Relaxed crystal structures

MgSc5N6 (C2/m), relaxed in r2SCAN:
{"group": "C2/m", "cell": {"a": 5.495, "b": 9.514, "c": 5.492, "beta": 109.52}, "sites": [["Mg", "2a", 0, 0, 0], ["Sc", "2d", 0, 0.5, 0.5], ["Sc", "4g", 0, 0.3328, 0], ["Sc", "4h", 0, 0.1656, 0.5], ["N", "4i", 0.2546, 0, 0.7453], ["N", "8j", 0.2462, 0.3302, 0.7482]]}

Sc3MgCu4 (R-3m), relaxed in r2SCAN:
{"group": "R-3m", "cell": {"a": 4.531, "c": 22.306}, "sites": [["Sc", "3a", 0, 0, 0], ["Sc", "6c", 0, 0, 0.2474], ["Mg", "3b", 0, 0, 0.5], ["Cu", "6c", 0, 0, 0.1236], ["Cu", "6c", 0, 0, 0.3739]]}

Sc2Mg3Tl3 (Pmmm), relaxed in r2SCAN:
{"group": "Pmmm", "cell": {"a": 4.523, "b": 4.614, "c": 8.625}, "sites": [["Sc", "2q", 0, 0, 0.2544], ["Mg", "1e", 0, 0.5, 0], ["Mg", "2t", 0.5, 0.5, 0.2471], ["Tl", "1b", 0.5, 0, 0], ["Tl", "1d", 0.5, 0, 0.5], ["Tl", "1g", 0, 0.5, 0.5]]}

ThSc2Mg (P4/mmm), relaxed in r2SCAN:
{"group": "P4/mmm", "cell": {"a": 3.521, "c": 8.32}, "sites": [["Th", "1a", 0, 0, 0], ["Sc", "2h", 0.5, 0.5, 0.269], ["Mg", "1b", 0, 0, 0.5]]}

Sc2Mg2Hf (I4/mmm), relaxed in r2SCAN:
{"group": "I4/mmm", "cell": {"a": 3.239, "c": 22.07}, "sites": [["Sc", "4e", 0, 0, 0.4017], ["Mg", "4e", 0, 0, 0.2027], ["Hf", "2a", 0, 0, 0]]}

Sc2Mg2N (P-3m1), relaxed in r2SCAN:
{"group": "P-3m1", "cell": {"a": 3.222, "c": 10.423}, "sites": [["N", "1a", 0, 0, 0], ["Sc", "2d", "1/3", "2/3", 0.1161], ["Mg", "2d", "1/3", "2/3", 0.625]]}

Sc2Mg3Tl3 (P4/mmm), relaxed in r2SCAN:
{"group": "P4/mmm", "cell": {"a": 3.533, "c": 14.66}, "sites": [["Tl", "1a", 0, 0, 0], ["Sc", "2h", 0.5, 0.5, 0.1303], ["Tl", "2g", 0, 0, 0.2611], ["Mg", "2h", 0.5, 0.5, 0.3793], ["Mg", "1b", 0, 0, 0.5]]}

ThSc2Mg (Fm-3m), relaxed in r2SCAN:
{"group": "Fm-3m", "cell": {"a": 7.487}, "sites": [["Th", "4a", 0, 0, 0], ["Mg", "4b", 0.5, 0.5, 0.5], ["Sc", "8c", 0.25, 0.25, 0.25]]}

Sc2Mg2Hf (R-3m), relaxed in r2SCAN:
{"group": "R-3m", "cell": {"a": 3.226, "c": 39.192}, "sites": [["Hf", "3a", 0, 0, 0], ["Mg", "6c", 0, 0, 0.1331], ["Sc", "6c", 0, 0, 0.2689]]}

Sc2MgN (P63/mmc), relaxed in PBEsol:
{"group": "P6_3/mmc", "cell": {"a": 3.203, "c": 15.703}, "sites": [["Sc", "4f", "1/3", "2/3", 0.5758], ["Mg", "2c", "1/3", "2/3", 0.25], ["N", "2a", 0, 0, 0]]}
